Relaxed structures from a DFT study of these cases:
- Rh (Fm-3m)
- pseudomorphic Rh on Pt(110)

They can include metastable forms and reference structures, such as a clean host or a free molecule. Learned potentials proposed many of the starting structures, and made any amorphous part.

Whole layers (Pt11Rh, net moment 1.8 μB), relaxed in r2SCAN+rVV10 with the first 3 atoms held:
12
Lattice="2.7759 0 0 0 3.9257 0 0 0 35.9" pbc="T T F"
Pt 0 0 2
Pt 1.388 1.963 3.388
Pt 0 0 4.776
Pt 1.388 1.963 6.177
Pt 0 0 7.553
Pt 1.388 1.963 8.954
Pt 2.775 0 10.327
Pt 1.387 1.963 11.732
Pt 2.775 0 13.115
Pt 1.387 1.963 14.495
Pt 2.775 0.001 16.009
Rh 1.387 1.963 17.13

Whole layers (Pt11Rh), relaxed in PBEsol with the first 3 atoms held:
12
Lattice="2.7707 0 0 0 3.9184 0 0 0 35.8332" pbc="T T F"
Pt 0 0 1.996
Pt 1.385 1.959 3.382
Pt 0 0 4.767
Pt 1.385 1.959 6.161
Pt 2.77 0 7.535
Pt 1.385 1.959 8.934
Pt 2.77 0 10.299
Pt 1.384 1.959 11.699
Pt 2.769 0 13.08
Pt 1.384 1.959 14.436
Pt 2.769 0 15.97
Rh 1.384 1.959 17.023

Whole layers (Pt11Rh), relaxed in rev-vdW-DF2 with the first 3 atoms held:
12
Lattice="2.7964 0 0 0 3.9547 0 0 0 36.1653" pbc="T T F"
Pt 0 0 2.015
Pt 1.398 1.977 3.413
Pt 0 0 4.811
Pt 1.398 1.977 6.22
Pt 0 0 7.606
Pt 1.398 1.977 9.018
Pt 0 0 10.395
Pt 1.398 1.977 11.809
Pt 0 0 13.201
Pt 1.398 1.977 14.571
Pt 0 0 16.123
Rh 1.398 1.977 17.183

Whole layers (Pt11Rh, net moment 1.3 μB), relaxed in RPBE with the first 3 atoms held:
12
Lattice="2.8235 0 0 0 3.993 0 0 0 36.5153" pbc="T T F"
Pt 0 0 2.034
Pt 1.412 1.997 3.446
Pt 0 0 4.858
Pt 1.412 1.997 6.281
Pt 0.001 0 7.68
Pt 1.413 1.997 9.106
Pt 0.001 0 10.497
Pt 1.413 1.997 11.926
Pt 0.002 0 13.33
Pt 1.414 1.997 14.72
Pt 0.002 0 16.287
Rh 1.414 1.997 17.37

Whole layers (Pt11Rh2), relaxed in PBEsol with the first 3 atoms held:
13
Lattice="2.7707 0 0 0 3.9184 0 0 0 35.8332" pbc="T T F"
Pt 0 0 1.996
Pt 1.385 1.959 3.382
Pt 0 0 4.767
Pt 1.385 1.959 6.162
Pt 0 0 7.535
Pt 1.385 1.959 8.93
Pt 2.77 0 10.309
Pt 1.385 1.959 11.689
Pt 2.77 0 13.081
Pt 1.384 1.959 14.46
Pt 2.77 0 15.819
Rh 1.384 1.959 17.269
Rh 2.769 0 18.357

Whole layers (Pt11Rh2), relaxed in rev-vdW-DF2 with the first 3 atoms held:
13
Lattice="2.7964 0 0 0 3.9547 0 0 0 36.1653" pbc="T T F"
Pt 0 0 2.015
Pt 1.398 1.977 3.413
Pt 0 0 4.811
Pt 1.398 1.977 6.222
Pt 0 0 7.606
Pt 1.398 1.977 9.015
Pt 0 0 10.405
Pt 1.398 1.977 11.799
Pt 0 0 13.205
Pt 1.398 1.977 14.595
Pt 2.796 0 15.968
Rh 1.397 1.977 17.431
Rh 2.795 0 18.529

Whole layers (Pt11Rh2, net moment 1.1 μB), relaxed in RPBE with the first 3 atoms held:
13
Lattice="2.8235 0 0 0 3.993 0 0 0 36.5153" pbc="T T F"
Pt 0 0 2.034
Pt 1.412 1.997 3.446
Pt 0 0 4.858
Pt 1.412 1.997 6.284
Pt 0 0 7.679
Pt 1.412 1.997 9.103
Pt 0 0 10.506
Pt 1.412 1.997 11.913
Pt 0 0 13.335
Pt 1.412 1.997 14.735
Pt 2.823 0 16.128
Rh 1.411 1.997 17.606
Rh 2.823 0 18.719

Whole layers (Pt11Rh2, net moment 4.7 μB), relaxed in r2SCAN+rVV10 with the first 3 atoms held:
13
Lattice="2.7759 0 0 0 3.9257 0 0 0 35.9" pbc="T T F"
Pt 0 0 2
Pt 1.388 1.963 3.388
Pt 0 0 4.776
Pt 1.389 1.963 6.18
Pt 0.001 0 7.553
Pt 1.39 1.963 8.955
Pt 0.003 0 10.334
Pt 1.391 1.963 11.729
Pt 0.004 0 13.125
Pt 1.392 1.963 14.509
Pt 0.004 0 15.891
Rh 1.392 1.963 17.336
Rh 0.005 0 18.473

Whole layers (Pt11Rh2, net moment 0.7 μB), relaxed in r2SCAN+rVV10 with the first 3 atoms held:
13
Lattice="2.7759 0 0 0 3.9257 0 0 0 35.9" pbc="T T F"
Pt 0 0 2
Pt 1.388 1.963 3.388
Pt 0 0 4.776
Pt 1.388 1.963 6.18
Pt 2.776 0 7.555
Pt 1.387 1.963 8.953
Pt 2.775 0 10.332
Pt 1.387 1.963 11.724
Pt 2.775 0 13.117
Pt 1.387 1.963 14.494
Pt 2.775 0 15.952
Rh 1.387 1.963 17.202
Rh 1.387 0 18.611

Whole layers (Pt11Rh3), relaxed in PBEsol with the first 3 atoms held:
14
Lattice="2.7707 0 0 0 3.9184 0 0 0 35.8332" pbc="T T F"
Pt 0 0 1.996
Pt 1.385 1.959 3.382
Pt 0 0 4.767
Pt 1.385 1.959 6.161
Pt 0 0 7.539
Pt 1.385 1.959 8.929
Pt 2.77 0 10.313
Pt 1.385 1.959 11.701
Pt 2.77 0 13.085
Pt 1.385 1.959 14.484
Pt 0 0 15.859
Rh 1.386 1.959 17.184
Rh 0.001 0 18.56
Rh 1.386 1.959 19.679

Whole layers (Pt11Rh3), relaxed in rev-vdW-DF2 with the first 3 atoms held:
14
Lattice="2.7964 0 0 0 3.9547 0 0 0 36.1653" pbc="T T F"
Pt 0 0 2.015
Pt 1.398 1.977 3.413
Pt 0 0 4.811
Pt 1.398 1.977 6.22
Pt 0 0 7.611
Pt 1.398 1.977 9.013
Pt 0 0 10.411
Pt 1.398 1.977 11.811
Pt 0 0 13.209
Pt 1.398 1.977 14.62
Pt 0 0 16.008
Rh 1.399 1.977 17.345
Rh 0.001 0 18.73
Rh 1.399 1.977 19.863

Whole layers (Pt11Rh3), relaxed in RPBE with the first 3 atoms held:
14
Lattice="2.8235 0 0 0 3.993 0 0 0 36.5153" pbc="T T F"
Pt 0 0 2.034
Pt 1.412 1.997 3.446
Pt 0 0 4.858
Pt 1.412 1.997 6.282
Pt 0 0 7.684
Pt 1.412 1.997 9.101
Pt 2.823 0 10.512
Pt 1.411 1.997 11.925
Pt 2.823 0 13.338
Pt 1.411 1.997 14.764
Pt 2.823 0 16.163
Rh 1.412 1.997 17.52
Rh 0 0 18.918
Rh 1.412 1.997 20.062

Whole layers (Pt11Rh3, net moment 0.9 μB), relaxed in r2SCAN+rVV10 with the first 3 atoms held:
14
Lattice="2.7759 0 0 0 3.9257 0 0 0 35.9" pbc="T T F"
Pt 0 0 2
Pt 1.388 1.963 3.388
Pt 0 0 4.776
Pt 1.388 1.963 6.178
Pt 0 0 7.556
Pt 1.388 1.963 8.952
Pt 0 0.001 10.332
Pt 1.388 1.964 11.729
Pt 0 0.001 13.115
Pt 1.388 1.964 14.506
Pt 0 0.001 15.957
Rh 1.388 1.964 17.147
Rh 1.388 0.001 18.708
Rh 1.388 1.964 20.116

Whole layers (Pt11Rh3, net moment 4.9 μB), relaxed in r2SCAN+rVV10 with the first 3 atoms held:
14
Lattice="2.7759 0 0 0 3.9257 0 0 0 35.9" pbc="T T F"
Pt 0 0 2
Pt 1.388 1.963 3.388
Pt 0 0 4.776
Pt 1.388 1.963 6.179
Pt 2.775 0 7.556
Pt 1.387 1.963 8.952
Pt 2.774 0 10.338
Pt 1.386 1.963 11.729
Pt 2.773 0 13.122
Pt 1.385 1.963 14.523
Pt 2.773 0 15.907
Rh 1.385 1.963 17.228
Rh 2.773 3.925 18.64
Rh 1.385 1.962 19.744

Whole layers (Pt11Rh3, net moment 1.4 μB), relaxed in r2SCAN+rVV10 with the first 3 atoms held:
14
Lattice="2.7759 0 0 0 3.9257 0 0 0 35.9" pbc="T T F"
Pt 0 0 2
Pt 1.388 1.963 3.388
Pt 0 0 4.776
Pt 1.388 1.963 6.175
Pt 0 0 7.547
Pt 1.388 1.963 8.944
Pt 0 0 10.319
Pt 1.388 1.963 11.712
Pt 0 0.001 13.096
Pt 1.388 1.964 14.523
Pt 0 0.001 15.841
Rh 0 1.964 17.488
Rh 1.388 0.001 18.519
Rh 1.388 1.964 19.918

Whole layers (Pt11Rh3, net moment 4.9 μB), relaxed in r2SCAN+rVV10 with the first 3 atoms held:
14
Lattice="2.7759 0 0 0 3.9257 0 0 0 35.9" pbc="T T F"
Pt 0 0 2
Pt 1.388 1.963 3.388
Pt 0 0 4.776
Pt 1.388 1.963 6.179
Pt 0 0 7.554
Pt 1.388 1.963 8.95
Pt 0 0 10.332
Pt 1.388 1.963 11.724
Pt 0 0 13.104
Pt 1.388 1.963 14.55
Pt 0 0 15.823
Rh 0 1.963 17.425
Rh 0 0 19.024
Rh 1.388 1.963 19.817

Whole layers (Pt11Rh3, net moment 1.2 μB), relaxed in r2SCAN+rVV10 with the first 3 atoms held:
14
Lattice="2.7759 0 0 0 3.9257 0 0 0 35.9" pbc="T T F"
Pt 0 0 2
Pt 1.388 1.963 3.388
Pt 0 0 4.776
Pt 1.388 1.963 6.176
Pt 2.775 0 7.552
Pt 1.387 1.963 8.949
Pt 2.775 0 10.327
Pt 1.387 1.963 11.719
Pt 2.775 0 13.104
Pt 1.387 1.963 14.502
Pt 2.775 0 15.858
Rh 1.387 1.963 17.289
Rh 2.775 0 18.475
Rh 2.773 1.963 19.879

Whole layers (Pt11Rh, net moment 2.2 μB), relaxed in r2SCAN+rVV10 with the first 3 atoms held:
12
Lattice="2.7759 0 0 0 3.9257 0 0 0 35.9" pbc="T T F"
Pt 0 0 2
Pt 1.388 1.963 3.388
Pt 0 0 4.776
Pt 1.388 1.963 6.177
Pt 0 0 7.553
Pt 1.389 1.963 8.956
Pt 0.001 0 10.325
Pt 1.389 1.963 11.726
Pt 0.001 0 13.102
Pt 1.389 1.963 14.476
Rh 0 0.001 15.892
Pt 1.388 1.963 17.105

Whole layers (Pt11Rh), relaxed in PBEsol with the first 3 atoms held:
12
Lattice="2.7707 0 0 0 3.9184 0 0 0 35.8332" pbc="T T F"
Pt 0 0 1.996
Pt 1.385 1.959 3.382
Pt 0 0 4.767
Pt 1.385 1.959 6.161
Pt 0 0 7.534
Pt 1.385 1.959 8.931
Pt 0 0 10.294
Pt 1.385 1.959 11.687
Pt 0 0 13.07
Pt 1.385 1.959 14.414
Rh 0 0 15.857
Pt 1.385 1.959 17.027

Whole layers (Pt11Rh), relaxed in rev-vdW-DF2 with the first 3 atoms held:
12
Lattice="2.7964 0 0 0 3.9547 0 0 0 36.1653" pbc="T T F"
Pt 0 0 2.015
Pt 1.398 1.977 3.413
Pt 0 0 4.811
Pt 1.398 1.977 6.22
Pt 0 0 7.605
Pt 1.398 1.977 9.016
Pt 0 0 10.39
Pt 1.398 1.977 11.797
Pt 0 0 13.191
Pt 1.398 1.977 14.55
Rh 0 0 16.002
Pt 1.398 1.977 17.19

Whole layers (Pt11Rh), relaxed in RPBE with the first 3 atoms held:
12
Lattice="2.8235 0 0 0 3.993 0 0 0 36.5153" pbc="T T F"
Pt 0 0 2.034
Pt 1.412 1.997 3.446
Pt 0 0 4.858
Pt 1.412 1.997 6.282
Pt 0 0 7.678
Pt 1.412 1.997 9.104
Pt 0 0 10.492
Pt 1.412 1.997 11.912
Pt 0 0 13.319
Pt 1.411 1.997 14.691
Rh 2.823 0 16.162
Pt 1.411 1.997 17.355
